Relaxed point defects in Ba3Ga2N4 (Pnna)

Each is one defect in a periodic cell, named by the atoms that it adds and removes. Nearby atoms may have rearranged, and its site needn't be the most stable one. Unless it was free, the lattice is the bulk crystal's, which may come from another functional.

One N vacancy (Ba24Ga16N31, charge +3), loosely relaxed in r2SCAN:
71
Lattice="-6.2092 0 -10.0635 -6.2092 0 10.0635 -6.2092 10.4907 0" pbc="T T T"
Ba -9.963 6.784 -9.094
N -7.175 1.567 -8.863
N -9.185 4.27 -8.296
Ga -8.314 2.626 -7.54
Ga -7.717 5.235 -7.301
N -12.559 9.509 -6.772
N -7.085 3.662 -6.315
N -8.291 6.78 -6.204
Ba -10.878 5.228 -5.961
Ba -5.543 1.569 -5.928
Ba -10.006 8.825 -5.913
Ba -8.636 1.612 -4.201
Ba -13.102 8.839 -4.18
Ba -7.827 5.137 -4.056
N -11.499 6.802 -3.758
N -10.156 3.713 -3.725
N -6.106 1.028 -3.302
N -15.68 9.484 -3.326
N -9.42 9.519 -3.336
Ga -10.852 5.267 -2.707
Ga -11.42 2.639 -2.547
Ga -5.236 2.619 -2.524
Ga -10.299 7.878 -2.535
Ga -10.928 0.041 -2.378
Ga -4.656 0.017 -2.349
N -12.283 4.248 -1.757
N -6.081 4.331 -1.693
N -9.424 6.262 -1.729
N -10.249 1.521 -1.308
N -4.022 1.58 -1.32
N -11.497 8.96 -1.312
Ba -7.807 10.46 -0.987
Ba -7.716 0.079 -0.946
Ba -8.657 3.605 -0.851
Ba -13.087 6.912 -0.845
Ba -6.976 6.884 -0.711
Ba -11.712 3.576 0.834
Ba -4.652 0.043 0.917
Ba -5.533 3.597 0.931
Ba -10.033 6.896 0.855
Ba -17.078 10.446 0.938
N -7.121 1.544 1.285
N -14.632 8.904 1.285
N -8.386 8.925 1.257
N -12.53 6.237 1.741
N -9.204 4.25 1.751
N -6.316 6.249 1.808
Ga -1.549 0.011 2.258
Ga -13.989 10.474 2.31
Ga -8.331 2.61 2.516
Ga -13.393 7.858 2.541
Ga -7.219 7.877 2.549
Ga -7.767 5.253 2.75
N -9.218 0.989 3.275
N -2.975 0.996 3.272
N -12.562 9.494 3.33
N -7.155 3.692 3.773
N -8.478 6.804 3.752
Ba -10.785 5.127 3.927
Ba -5.538 1.632 4.125
Ba -9.964 8.97 4.054
Ba -8.63 1.686 5.864
Ba -13.169 8.834 5.906
Ba -7.713 5.242 5.999
N -10.257 3.79 6.32
N -6.114 1.011 6.703
Ga -10.768 5.12 7.548
Ga -10.137 8.053 7.782
N -9.484 6.34 8.225
N -11.633 8.897 8.616
Ba -8.526 3.477 9.31

One N vacancy (Ba24Ga16N31, charge +1), loosely relaxed in r2SCAN:
71
Lattice="-6.2092 0 -10.0635 -6.2092 0 10.0635 -6.2092 10.4907 0" pbc="T T T"
Ba -9.993 6.849 -9.137
N -7.102 1.538 -8.789
N -9.185 4.253 -8.308
Ga -8.304 2.618 -7.552
Ga -7.739 5.237 -7.321
N -12.543 9.475 -6.762
N -7.084 3.672 -6.324
N -8.343 6.781 -6.242
Ba -10.891 5.241 -5.984
Ba -5.539 1.583 -5.925
Ba -9.985 8.837 -5.887
Ba -8.636 1.602 -4.167
Ba -13.097 8.856 -4.16
Ba -7.811 5.152 -4.085
N -11.512 6.803 -3.756
N -10.187 3.694 -3.748
N -6.08 1.049 -3.309
N -15.678 9.437 -3.315
N -9.418 9.503 -3.299
Ga -10.875 5.247 -2.728
Ga -11.416 2.611 -2.544
Ga -5.204 2.687 -2.53
Ga -10.317 7.882 -2.515
Ga -4.655 0.036 -2.332
Ga -17.089 10.48 -2.332
N -12.307 4.223 -1.774
N -6.078 4.303 -1.726
N -9.472 6.247 -1.714
N -10.215 1.526 -1.308
N -4.003 1.589 -1.304
N -11.536 8.979 -1.314
Ba -1.555 0.033 -0.962
Ba -7.744 0.012 -0.931
Ba -8.632 3.617 -0.868
Ba -13.075 6.885 -0.853
Ba -6.944 6.875 -0.809
Ba -11.751 3.58 0.818
Ba -4.634 0.012 0.932
Ba -5.523 3.623 0.864
Ba -10.013 6.889 0.885
Ba -17.064 10.459 0.951
N -7.093 1.535 1.3
N -14.621 8.925 1.313
N -8.408 8.937 1.273
N -9.206 4.224 1.74
N -12.536 6.242 1.742
N -6.346 6.236 1.751
Ga -13.966 10.477 2.332
Ga -7.751 10.482 2.296
Ga -8.313 2.607 2.518
Ga -13.399 7.859 2.546
Ga -7.22 7.861 2.526
Ga -7.773 5.234 2.724
N -9.191 0.992 3.304
N -2.967 0.992 3.292
N -12.548 9.485 3.348
N -8.455 6.786 3.731
N -7.138 3.693 3.772
Ba -10.833 5.127 3.981
Ba -9.98 8.897 4.1
Ba -5.52 1.632 4.152
Ba -8.63 1.681 5.887
Ba -13.109 8.837 5.939
Ba -7.778 5.289 5.983
N -10.214 3.797 6.329
N -6.088 0.975 6.736
Ga -10.916 5.373 7.309
Ga -10.24 7.885 7.671
N -9.416 6.268 8.381
N -11.553 8.917 8.741
Ba -8.656 3.669 9.181

One N vacancy (Ba24Ga16N31, charge -1), loosely relaxed in r2SCAN:
71
Lattice="-6.2092 0 -10.0635 -6.2092 0 10.0635 -6.2092 10.4907 0" pbc="T T T"
Ba -9.987 6.867 -9.289
N -7.101 1.558 -8.787
N -9.128 4.287 -8.382
Ga -8.299 2.655 -7.572
Ga -7.733 5.281 -7.335
N -12.615 9.521 -6.708
N -7.102 3.714 -6.329
N -8.406 6.813 -6.291
Ba -10.77 5.242 -5.977
Ba -5.581 1.607 -5.808
Ba -10.035 8.869 -5.786
Ba -8.665 1.613 -4.17
Ba -13.249 8.58 -4.18
Ba -7.646 5.164 -4.016
N -10.225 3.64 -3.769
N -11.433 6.734 -3.78
N -15.696 9.561 -3.353
N -9.21 9.312 -3.157
Ga -10.838 5.188 -2.719
Ga -10.918 10.405 -2.591
Ga -11.427 2.6 -2.495
Ga -5.449 2.737 -2.488
Ga -10.276 7.807 -2.483
Ga -10.89 0.015 -2.29
N -12.327 4.211 -1.76
N -9.468 6.153 -1.665
N -4.14 1.487 -1.451
N -5.818 4.519 -1.423
N -11.576 8.912 -1.381
N -10.213 1.555 -1.258
Ba -13.975 10.432 -1.01
Ba -7.813 10.451 -1.002
Ba -8.525 3.575 -0.854
Ba -6.919 6.907 -0.865
Ba -13.034 6.805 -0.846
Ba -4.71 -0.001 0.779
Ba -11.74 3.622 0.839
Ba -9.992 6.827 0.909
Ba -10.898 0.007 0.991
Ba -5.498 3.637 1.008
N -7.174 1.559 1.242
N -14.654 8.955 1.261
N -8.458 8.953 1.312
N -9.176 4.269 1.748
N -12.509 6.289 1.783
N -6.318 6.293 1.778
Ga -7.801 0.02 2.286
Ga -1.587 0.032 2.301
Ga -8.33 2.636 2.52
Ga -13.445 7.899 2.516
Ga -7.22 7.895 2.536
Ga -7.74 5.268 2.752
N -9.226 1.026 3.317
N -3.02 1.063 3.255
N -12.565 9.532 3.253
N -7.092 3.689 3.732
N -8.408 6.803 3.786
Ba -10.823 5.243 4.107
Ba -10.029 8.906 4.073
Ba -5.56 1.602 4.169
Ba -8.681 1.616 5.949
Ba -13.049 8.839 5.855
Ba -7.695 5.113 6.011
N -11.504 6.812 6.315
N -10.225 3.738 6.355
N -6.128 1.002 6.801
Ga -10.767 5.328 7.381
Ga -10.286 7.915 7.504
N -9.256 6.363 8.201
N -11.47 8.939 8.81
Ba -8.728 3.553 9.153

One N vacancy (Ba24Ga16N31, charge +2, atomic moments summing to 0.5 μB), loosely relaxed in r2SCAN:
71
Lattice="-6.2092 0 -10.0635 -6.2092 0 10.0635 -6.2092 10.4907 0" pbc="T T T"
Ba -9.976 6.814 -9.103
N -7.147 1.556 -8.838
N -9.185 4.263 -8.305
Ga -8.308 2.622 -7.553
Ga -7.729 5.236 -7.311
N -12.555 9.497 -6.767
N -7.085 3.666 -6.322
N -8.319 6.78 -6.222
Ba -10.88 5.226 -5.971
Ba -5.539 1.577 -5.924
Ba -9.997 8.831 -5.905
Ba -8.631 1.618 -4.179
Ba -13.102 8.84 -4.163
Ba -7.829 5.13 -4.077
N -11.504 6.8 -3.759
N -10.178 3.704 -3.733
N -6.091 1.037 -3.301
N -15.679 9.46 -3.316
N -9.42 9.508 -3.322
Ga -10.864 5.258 -2.714
Ga -11.421 2.629 -2.542
Ga -5.216 2.65 -2.521
Ga -10.307 7.878 -2.526
Ga -10.905 0.022 -2.354
Ga -4.653 0.023 -2.341
N -12.298 4.241 -1.761
N -6.078 4.306 -1.707
N -9.445 6.254 -1.722
N -10.236 1.525 -1.301
N -4.009 1.579 -1.311
N -11.513 8.967 -1.31
Ba -1.571 0.006 -0.979
Ba -7.724 0.052 -0.944
Ba -8.645 3.603 -0.867
Ba -13.082 6.909 -0.853
Ba -6.955 6.883 -0.759
Ba -11.734 3.576 0.823
Ba -4.643 0.028 0.927
Ba -5.53 3.606 0.9
Ba -10.023 6.891 0.876
Ba -17.069 10.447 0.949
N -7.106 1.539 1.291
N -14.631 8.916 1.298
N -8.397 8.93 1.263
N -9.198 4.241 1.741
N -12.538 6.24 1.738
N -6.328 6.246 1.782
Ga -1.546 0.005 2.27
Ga -13.978 10.476 2.318
Ga -8.319 2.611 2.515
Ga -13.401 7.859 2.543
Ga -7.223 7.87 2.538
Ga -7.767 5.246 2.739
N -9.203 0.994 3.288
N -2.969 0.995 3.281
N -12.558 9.489 3.339
N -8.463 6.794 3.748
N -7.146 3.693 3.775
Ba -10.809 5.121 3.946
Ba -5.53 1.63 4.13
Ba -9.972 8.93 4.07
Ba -8.631 1.686 5.879
Ba -13.137 8.844 5.925
Ba -7.742 5.257 5.994
N -10.237 3.788 6.325
N -6.098 0.998 6.715
Ga -10.857 5.249 7.416
Ga -10.168 7.978 7.751
N -9.456 6.293 8.31
N -11.588 8.913 8.681
Ba -8.601 3.576 9.232

One Ba vacancy (Ba23Ga16N32, charge -2), loosely relaxed in r2SCAN:
71
Lattice="-6.2092 0 -10.0635 -6.2092 0 10.0635 -6.2092 10.4907 0" pbc="T T T"
Ba -10.052 6.956 -9.187
N -7.159 1.534 -8.843
N -9.208 4.236 -8.37
Ga -8.301 2.599 -7.584
Ga -7.824 5.239 -7.346
N -12.537 9.358 -6.852
N -8.526 6.822 -6.372
N -7.246 3.714 -6.257
Ba -10.911 5.293 -6.005
Ba -10.019 9.016 -5.916
Ba -8.199 1.871 -4.444
Ba -13.031 9.047 -4.21
Ba -7.808 5.444 -4.087
N -10.214 3.698 -3.788
N -11.574 6.821 -3.722
N -15.622 9.479 -3.287
N -9.447 9.462 -3.272
N -6.048 0.985 -3.164
Ga -10.891 5.242 -2.74
Ga -11.386 2.619 -2.537
Ga -5.178 2.618 -2.485
Ga -10.336 7.86 -2.489
Ga -10.827 0.025 -2.301
Ga -10.836 10.485 -2.226
N -12.266 4.239 -1.722
N -6.102 4.249 -1.747
N -9.449 6.228 -1.745
N -10.234 1.568 -1.244
N -3.956 1.554 -1.233
N -11.478 8.921 -1.207
Ba -7.782 0.037 -1.001
Ba -1.506 0.041 -0.958
Ba -8.631 3.625 -0.921
Ba -13.124 6.918 -0.86
Ba -6.935 6.919 -0.857
Ba -5.506 3.608 0.845
Ba -11.766 3.586 0.874
Ba -10.046 6.852 0.924
Ba -4.597 0.017 1.001
Ba -10.853 0.176 1.128
N -14.572 8.928 1.232
N -7.043 1.53 1.26
N -8.445 8.914 1.26
N -9.215 4.156 1.704
N -6.399 6.173 1.688
N -12.574 6.21 1.753
Ga -13.899 10.458 2.272
Ga -7.725 10.463 2.321
Ga -8.277 2.563 2.485
Ga -13.435 7.843 2.517
Ga -7.264 7.805 2.474
Ga -7.811 5.177 2.698
N -9.113 0.951 3.242
N -2.962 0.965 3.278
N -12.518 9.446 3.297
N -8.491 6.719 3.682
N -7.151 3.667 3.773
Ba -10.906 4.728 4.093
Ba -5.455 1.664 4.244
Ba -10.017 8.76 4.212
Ba -8.811 1.619 5.783
Ba -13.097 8.942 5.916
Ba -7.815 5.356 5.975
N -11.54 6.798 6.315
N -10.091 3.743 6.486
N -6.098 1.003 6.773
Ga -10.879 5.28 7.383
Ga -10.326 7.892 7.569
N -9.461 6.292 8.376
N -11.528 8.964 8.782
Ba -8.606 3.619 9.143

One Ga vacancy (Ba24Ga15N32, charge -3), relaxed in r2SCAN:
71
Lattice="-6.2092 0 -10.0635 -6.2092 0 10.0635 -6.2092 10.4907 0" pbc="T T T"
Ba -10.013 6.878 -9.22
N -7.053 1.559 -8.774
N -9.19 4.264 -8.329
Ga -8.306 2.628 -7.578
Ga -7.76 5.247 -7.348
N -12.584 9.502 -6.687
N -7.11 3.707 -6.337
N -8.402 6.783 -6.33
Ba -10.881 5.27 -6.001
Ba -9.972 8.797 -5.853
Ba -5.545 1.699 -5.837
Ba -8.773 1.646 -4.212
Ba -7.757 5.238 -4.05
Ba -12.97 9.043 -4.027
N -10.292 3.738 -3.818
N -11.556 6.842 -3.701
N -6.397 1.29 -3.357
N -9.134 9.194 -3.369
N -15.638 9.467 -3.32
Ga -10.858 5.285 -2.723
Ga -11.434 2.639 -2.533
Ga -5.249 2.535 -2.423
Ga -10.27 7.944 -2.429
Ga -17.074 10.485 -2.303
N -12.264 4.251 -1.725
N -6.118 4.329 -1.723
N -9.39 6.15 -1.732
N -10.193 1.552 -1.325
Ba -7.433 0.118 -1.026
N -4.156 1.785 -0.983
N -11.337 8.697 -0.971
Ba -8.138 10.357 -1.024
Ba -8.608 3.599 -0.889
Ba -13.102 6.855 -0.871
Ba -6.903 6.885 -0.898
Ba -5.493 3.559 0.814
Ba -10.023 6.933 0.81
Ba -10.874 0.001 0.89
Ba -11.719 3.618 0.859
Ba -10.873 10.486 0.916
N -7.162 1.542 1.281
N -14.676 8.93 1.288
N -8.369 8.946 1.297
N -9.194 4.209 1.741
N -12.541 6.229 1.731
N -6.329 6.281 1.736
Ga -1.522 0.021 2.294
Ga -14 10.471 2.292
Ga -8.312 2.611 2.545
Ga -13.422 7.863 2.484
Ga -7.207 7.878 2.546
Ga -7.759 5.244 2.678
N -2.998 1.015 3.228
N -12.524 9.478 3.227
N -9.139 0.988 3.38
N -7.062 3.719 3.705
N -8.444 6.766 3.719
Ba -5.588 1.622 4.135
Ba -10.845 5.231 4.065
Ba -9.933 8.865 4.117
Ba -12.961 8.841 5.847
Ba -8.761 1.445 6.048
Ba -7.754 5.238 5.978
N -10.188 3.643 6.343
N -11.455 6.747 6.26
N -6.102 1.015 6.759
Ga -10.866 5.195 7.338
Ga -10.294 7.844 7.525
N -9.45 6.232 8.324
N -11.516 8.93 8.753
Ba -8.615 3.637 9.2

One Ga vacancy (Ba24Ga15N32, charge -2, atomic moments summing to 0.7 μB), loosely relaxed in r2SCAN:
71
Lattice="-6.2092 0 -10.0635 -6.2092 0 10.0635 -6.2092 10.4907 0" pbc="T T T"
Ba -10.002 6.871 -9.22
N -7.08 1.553 -8.801
N -9.182 4.257 -8.358
Ga -8.307 2.628 -7.585
Ga -7.759 5.247 -7.361
N -12.593 9.505 -6.7
N -7.115 3.709 -6.342
N -8.4 6.782 -6.336
Ba -10.881 5.276 -5.99
Ba -5.551 1.68 -5.858
Ba -9.962 8.818 -5.866
Ba -8.788 1.641 -4.222
Ba -7.757 5.241 -4.06
Ba -12.958 9.076 -4.027
N -10.298 3.743 -3.791
N -11.56 6.85 -3.689
N -6.41 1.297 -3.374
N -9.119 9.188 -3.381
N -15.633 9.472 -3.291
Ga -10.877 5.285 -2.713
Ga -11.444 2.638 -2.512
Ga -5.277 2.555 -2.475
Ga -10.247 7.93 -2.476
Ga -17.076 10.486 -2.284
N -12.298 4.257 -1.718
N -6.082 4.305 -1.695
N -9.427 6.176 -1.707
N -10.197 1.561 -1.309
N -4.166 1.69 -1.071
N -11.332 8.796 -1.054
Ba -7.473 0.138 -1.024
Ba -8.076 10.33 -1.024
Ba -8.616 3.622 -0.884
Ba -13.114 6.892 -0.891
Ba -6.9 6.865 -0.895
Ba -10.01 6.885 0.848
Ba -10.872 0.004 0.902
Ba -11.727 3.622 0.861
Ba -5.506 3.598 0.863
Ba -4.662 0.002 1.005
N -7.138 1.549 1.281
N -14.652 8.934 1.265
N -8.395 8.939 1.297
N -9.192 4.211 1.74
N -12.546 6.236 1.706
N -6.331 6.281 1.735
Ga -1.534 0.019 2.285
Ga -13.988 10.472 2.282
Ga -8.303 2.612 2.544
Ga -13.421 7.864 2.478
Ga -7.215 7.878 2.545
Ga -7.759 5.245 2.681
N -3.011 1.02 3.219
N -12.509 9.474 3.218
N -9.131 0.986 3.365
N -7.055 3.724 3.701
N -8.454 6.763 3.712
Ba -10.846 5.213 4.076
Ba -5.603 1.624 4.174
Ba -9.915 8.869 4.165
Ba -12.948 8.844 5.838
Ba -8.777 1.403 6.041
Ba -7.754 5.24 5.979
N -11.448 6.739 6.283
N -10.178 3.634 6.362
N -6.109 1.013 6.787
Ga -10.849 5.195 7.349
Ga -10.287 7.845 7.543
N -9.421 6.226 8.332
N -11.515 8.922 8.767
Ba -8.606 3.598 9.179

One interstitial N atom (Ba24Ga16N33, charge +1, atomic moments summing to 1.4 μB), loosely relaxed in r2SCAN:
73
Lattice="-6.2092 0 -10.0635 -6.2092 0 10.0635 -6.2092 10.4907 0" pbc="T T T"
Ba -9.961 6.802 -9.315
N -7.131 1.523 -8.832
N -9.07 4.306 -8.396
Ga -8.296 2.646 -7.608
Ga -7.677 5.264 -7.312
N -12.678 9.545 -6.674
N -7.062 3.649 -6.36
N -8.363 6.755 -6.21
Ba -10.088 8.798 -5.974
Ba -5.614 1.544 -5.855
Ba -10.733 5.227 -5.947
Ba -8.849 1.555 -4.315
Ba -13.311 8.582 -4.205
Ba -7.568 5.062 -4.033
N -10.255 3.651 -3.749
N -11.51 6.723 -3.744
N -9.534 9.486 -3.404
N -15.836 9.575 -3.449
N -6.312 0.605 -3.27
N -6.579 1.836 -2.972
Ga -10.766 5.215 -2.699
Ga -10.297 7.801 -2.601
Ga -11.407 2.633 -2.425
Ga -10.977 0.03 -2.318
Ga -4.992 2.864 -2.262
Ga -10.798 10.359 -2.231
N -9.292 6.244 -1.85
N -12.169 4.281 -1.605
N -4.004 1.474 -1.363
N -5.725 4.445 -1.434
N -10.216 1.51 -1.25
N -11.41 8.86 -1.223
Ba -14.151 10.318 -0.973
Ba -8.463 3.455 -0.898
Ba -7.789 10.372 -0.936
Ba -13.014 6.818 -0.83
Ba -6.85 6.838 -0.812
Ba -9.953 6.84 0.781
Ba -11.631 3.58 0.961
Ba -17.179 10.454 0.967
Ba -11.003 10.485 0.977
Ba -5.464 3.608 1.073
N -7.184 1.509 1.197
N -14.708 8.898 1.343
N -8.448 8.911 1.321
N -9.085 4.299 1.646
N -12.446 6.304 1.838
N -6.243 6.305 1.846
Ga -7.866 0.011 2.292
Ga -1.648 0.016 2.296
Ga -8.33 2.636 2.448
Ga -13.449 7.873 2.569
Ga -7.232 7.882 2.563
Ga -7.707 5.269 2.748
N -3.132 1.077 3.128
N -9.306 1.063 3.228
N -12.664 9.542 3.346
N -7.108 3.655 3.699
N -8.386 6.767 3.829
Ba -10.734 5.199 4.103
Ba -10.111 8.792 4.054
Ba -5.648 1.576 4.209
Ba -8.696 1.557 5.889
Ba -13.201 8.723 5.9
Ba -7.582 5.047 6.023
N -11.518 6.776 6.295
N -10.134 3.728 6.407
N -6.217 1.086 6.872
Ga -10.674 5.379 7.371
Ga -10.342 7.945 7.459
N -9.215 6.446 8.156
N -11.531 8.936 8.767
Ba -8.463 3.482 9.266

One interstitial N atom (Ba24Ga16N33, charge +3), loosely relaxed in r2SCAN:
73
Lattice="-6.2092 0 -10.0635 -6.2092 0 10.0635 -6.2092 10.4907 0" pbc="T T T"
Ba -9.93 6.938 -9.196
N -7.197 1.572 -8.914
N -9.072 4.332 -8.364
Ga -8.285 2.657 -7.563
Ga -7.676 5.297 -7.326
N -12.492 9.575 -6.799
N -7.019 3.705 -6.358
N -8.351 6.844 -6.283
Ba -5.523 1.601 -5.926
Ba -10.775 5.28 -5.898
Ba -9.975 8.866 -5.94
Ba -13.197 8.659 -4.343
Ba -8.613 1.613 -4.149
Ba -7.748 5.213 -4.057
N -11.478 6.769 -3.758
N -10.213 3.675 -3.722
N -15.717 9.484 -3.371
N -6.053 1.041 -3.335
N -9.459 9.572 -3.295
Ga -10.838 5.219 -2.697
Ga -11.42 2.612 -2.491
Ga -5.369 2.669 -2.489
Ga -10.304 7.828 -2.533
Ga -11.062 10.331 -2.532
Ga -10.917 0.006 -2.365
N -6.139 4.327 -1.793
N -12.295 4.238 -1.692
N -9.407 6.249 -1.747
N -11.545 8.934 -1.361
N -10.21 1.506 -1.293
Ba -14.158 10.175 -1.134
Ba -7.676 10.335 -0.974
Ba -8.579 3.533 -0.884
Ba -6.87 6.831 -0.86
Ba -13.043 6.777 -0.844
N -5.064 1.799 -0.551
N -6.317 1.579 -0.176
Ba -11.705 3.596 0.878
Ba -9.913 6.804 0.865
Ba -17.116 10.484 0.916
Ba -10.785 10.171 1.025
N -6.572 1.458 1.147
Ba -5.44 3.888 1.081
N -8.353 8.934 1.273
N -14.612 9.009 1.302
N -9.104 4.341 1.738
N -12.434 6.339 1.809
N -6.259 6.346 1.788
Ga -1.549 0.044 2.276
Ga -7.747 0.056 2.253
Ga -13.389 7.922 2.542
Ga -7.149 7.946 2.499
Ga -8.44 2.848 2.703
Ga -7.68 5.376 2.783
N -9.127 1.143 3.093
N -2.923 1.03 3.307
N -12.578 9.612 3.299
N -7.056 3.733 3.71
N -8.301 6.864 3.844
Ba -10.855 5.265 4.113
Ba -5.437 1.66 4.159
Ba -10.015 8.837 4.153
Ba -8.576 1.544 5.808
Ba -13.093 8.787 5.876
Ba -7.727 5.148 6.068
N -11.435 6.738 6.273
N -10.061 3.547 6.63
N -6.135 1.019 6.77
Ga -10.797 5.23 7.401
Ga -10.322 7.849 7.509
N -9.401 6.276 8.367
N -11.551 8.937 8.725
Ba -8.627 3.45 9.247

One interstitial N atom (Ba24Ga16N33, charge -1), loosely relaxed in r2SCAN:
73
Lattice="-6.2092 0 -10.0635 -6.2092 0 10.0635 -6.2092 10.4907 0" pbc="T T T"
Ba -10.172 7.068 -9.247
N -6.979 1.489 -8.688
N -9.452 4.697 -8.337
Ga -13.731 10.364 -7.713
Ga -7.797 5.333 -7.392
Ga -8.184 2.404 -7.323
N -12.283 9.231 -6.981
N -7.082 3.767 -6.456
N -8.758 0.745 -6.422
N -8.157 6.881 -6.225
Ba -10.954 5.29 -6.146
Ba -5.349 1.781 -5.881
Ba -9.882 8.865 -5.889
Ba -13.025 8.903 -4.33
Ba -7.847 5.194 -4.144
Ba -8.523 1.599 -3.945
N -10.245 3.693 -3.835
N -11.565 6.81 -3.735
N -5.933 0.912 -3.397
N -15.522 9.414 -3.2
N -9.31 9.402 -3.229
Ga -10.928 5.212 -2.786
Ga -11.403 2.592 -2.574
Ga -5.159 2.582 -2.612
Ga -10.314 7.831 -2.513
Ga -10.75 10.441 -2.309
Ga -16.986 10.454 -2.301
N -6.188 4.15 -1.938
N -12.373 4.176 -1.82
N -9.519 6.177 -1.725
N -3.898 1.566 -1.401
N -10.167 1.565 -1.331
N -11.448 8.946 -1.225
Ba -6.97 6.875 -1.06
Ba -13.168 6.863 -0.989
Ba -1.382 0.02 -0.939
Ba -13.778 10.441 -0.905
Ba -8.702 3.654 -0.819
Ba -5.707 3.752 0.748
Ba -10.084 7.049 0.797
Ba -11.771 3.669 0.857
Ba -10.654 0.156 0.988
Ba -4.363 0.338 1.023
N -7.122 1.567 1.263
N -14.596 8.974 1.301
N -8.425 8.991 1.266
N -6.584 6.161 1.518
N -12.591 6.246 1.588
N -9.319 4.116 1.832
N -3.543 3.298 2.09
Ga -7.623 0.002 2.319
Ga -7.245 7.779 2.385
Ga -13.336 7.898 2.422
Ga -8.279 2.583 2.59
Ga -7.894 5.205 2.687
N -12.334 9.491 3.145
N -9.031 0.933 3.417
N -8.44 6.789 3.704
N -7.103 3.723 3.752
Ba -10.99 5.446 4.012
Ba -5.323 1.783 4.109
Ba -9.927 8.899 4.186
Ba -13.031 8.87 5.764
Ba -8.501 1.642 6
Ba -7.829 5.227 5.955
N -10.259 3.7 6.157
N -11.533 6.817 6.34
N -5.949 0.937 6.677
Ga -10.914 5.2 7.271
Ga -10.304 7.833 7.566
N -9.532 6.173 8.361
N -11.484 8.949 8.817
Ba -8.721 3.667 9.402

One interstitial N atom (Ba24Ga16N33, charge -3), loosely relaxed in r2SCAN:
73
Lattice="-6.2092 0 -10.0635 -6.2092 0 10.0635 -6.2092 10.4907 0" pbc="T T T"
Ba -10.05 6.926 -9.189
N -8.627 4.625 -8.797
N -7.219 1.473 -8.713
Ga -8.4 2.815 -7.753
N -12.124 9.159 -7.189
N -7.129 3.76 -6.398
N -8.321 6.832 -6.296
Ba -10.636 4.96 -6.19
N -8.325 0.085 -6.052
Ba -5.718 1.589 -5.971
Ba -9.956 8.761 -5.847
Ba -13.164 8.949 -4.32
Ba -8.702 1.623 -4.177
Ba -7.73 5.221 -4.117
N -10.345 3.706 -3.822
N -11.524 6.827 -3.813
N -6.057 0.979 -3.331
N -15.702 9.484 -3.238
N -9.429 9.505 -3.225
Ga -10.862 5.282 -2.804
Ga -5.247 2.611 -2.544
Ga -11.446 2.657 -2.495
Ga -10.359 7.874 -2.536
Ga -10.907 0.02 -2.264
Ga -10.882 10.471 -2.248
N -6.153 4.238 -1.853
N -9.402 6.248 -1.842
N -12.245 4.314 -1.702
N -10.219 1.587 -1.3
N -11.562 8.907 -1.273
N -4.112 1.555 -1.22
Ba -13.875 10.475 -0.984
Ba -1.551 0.001 -0.93
Ba -8.658 3.611 -0.864
Ba -6.907 6.852 -0.922
Ba -13.138 6.838 -0.753
Ba -5.517 3.492 0.813
Ba -9.95 6.886 0.79
Ba -11.826 3.582 0.853
Ba -10.735 0.011 0.963
Ba -4.415 0.175 1.174
N -7.305 1.575 1.18
N -8.348 8.846 1.204
N -14.561 8.921 1.254
N -6.372 6.026 1.624
N -9.292 4.217 1.71
N -12.254 6.45 1.916
Ga -7.787 0.024 2.279
Ga -7.556 10.267 2.336
Ga -7.118 7.709 2.397
Ga -8.439 2.593 2.493
Ga -13.34 7.964 2.553
N -3.978 2.455 2.676
Ga -7.79 5.156 2.681
Ga -13.764 5.401 2.669
N -9.268 0.963 3.283
N -12.58 9.61 3.333
N -8.352 6.755 3.686
N -7.349 3.641 3.831
Ba -10.751 5.172 4.045
Ba -10.051 8.703 4.183
Ba -5.7 1.653 4.254
Ba -8.736 1.623 5.857
Ba -7.637 5.309 5.923
Ba -13.122 8.868 5.938
N -10.208 3.691 6.335
N -11.552 6.8 6.308
N -6.197 1.031 6.923
Ga -10.887 5.25 7.304
Ga -10.348 7.88 7.566
N -9.474 6.263 8.308
N -11.576 8.942 8.787
Ba -8.622 3.634 8.989

One interstitial N atom (Ba24Ga16N33, charge +2, atomic moments summing to 0.7 μB), loosely relaxed in r2SCAN:
73
Lattice="-6.2092 0 -10.0635 -6.2092 0 10.0635 -6.2092 10.4907 0" pbc="T T T"
Ba -9.962 6.791 -9.306
N -7.104 1.526 -8.802
N -9.047 4.311 -8.409
Ga -8.303 2.651 -7.612
Ga -7.671 5.269 -7.305
N -12.71 9.553 -6.653
N -7.073 3.649 -6.344
N -8.366 6.752 -6.201
Ba -5.594 1.552 -5.993
Ba -10.727 5.204 -5.96
Ba -10.102 8.77 -5.98
Ba -8.855 1.561 -4.341
Ba -13.344 8.539 -4.198
Ba -7.586 5.091 -4.023
N -11.504 6.71 -3.77
N -10.22 3.659 -3.737
N -15.831 9.575 -3.459
N -9.556 9.495 -3.408
N -6.311 0.654 -3.304
N -6.488 1.848 -3.103
Ga -10.75 5.224 -2.699
Ga -10.331 7.808 -2.619
Ga -11.378 2.638 -2.424
Ga -10.969 0.036 -2.331
Ga -4.938 2.879 -2.222
Ga -10.765 10.364 -2.201
N -9.31 6.291 -1.84
N -12.139 4.282 -1.6
N -5.728 4.432 -1.424
N -10.188 1.504 -1.26
N -4.006 1.468 -1.33
N -11.52 8.891 -1.287
Ba -8.465 3.461 -0.869
Ba -14.211 10.234 -0.923
Ba -7.759 10.385 -0.93
Ba -13.021 6.79 -0.825
Ba -6.852 6.839 -0.802
Ba -9.956 6.828 0.81
Ba -11.617 3.602 0.964
Ba -17.182 10.432 0.954
Ba -11.027 10.456 1.003
Ba -5.459 3.594 1.094
N -7.193 1.501 1.184
N -8.45 8.916 1.316
N -14.726 8.893 1.366
N -9.077 4.301 1.643
N -12.443 6.312 1.852
N -6.245 6.316 1.856
Ga -7.877 0.011 2.303
Ga -1.67 0.019 2.295
Ga -8.327 2.637 2.443
Ga -13.456 7.875 2.588
Ga -7.246 7.884 2.572
Ga -7.701 5.272 2.753
N -3.154 1.092 3.111
N -9.303 1.07 3.221
N -12.676 9.547 3.353
N -7.11 3.652 3.697
N -8.393 6.761 3.834
Ba -10.73 5.193 4.103
Ba -10.132 8.775 4.058
Ba -5.655 1.567 4.225
Ba -8.685 1.554 5.877
Ba -13.211 8.728 5.897
Ba -7.569 5.027 6.036
N -11.517 6.775 6.297
N -10.125 3.727 6.423
N -6.215 1.101 6.887
Ga -10.677 5.385 7.378
Ga -10.346 7.949 7.456
N -9.217 6.448 8.156
N -11.526 8.943 8.761
Ba -8.413 3.481 9.264
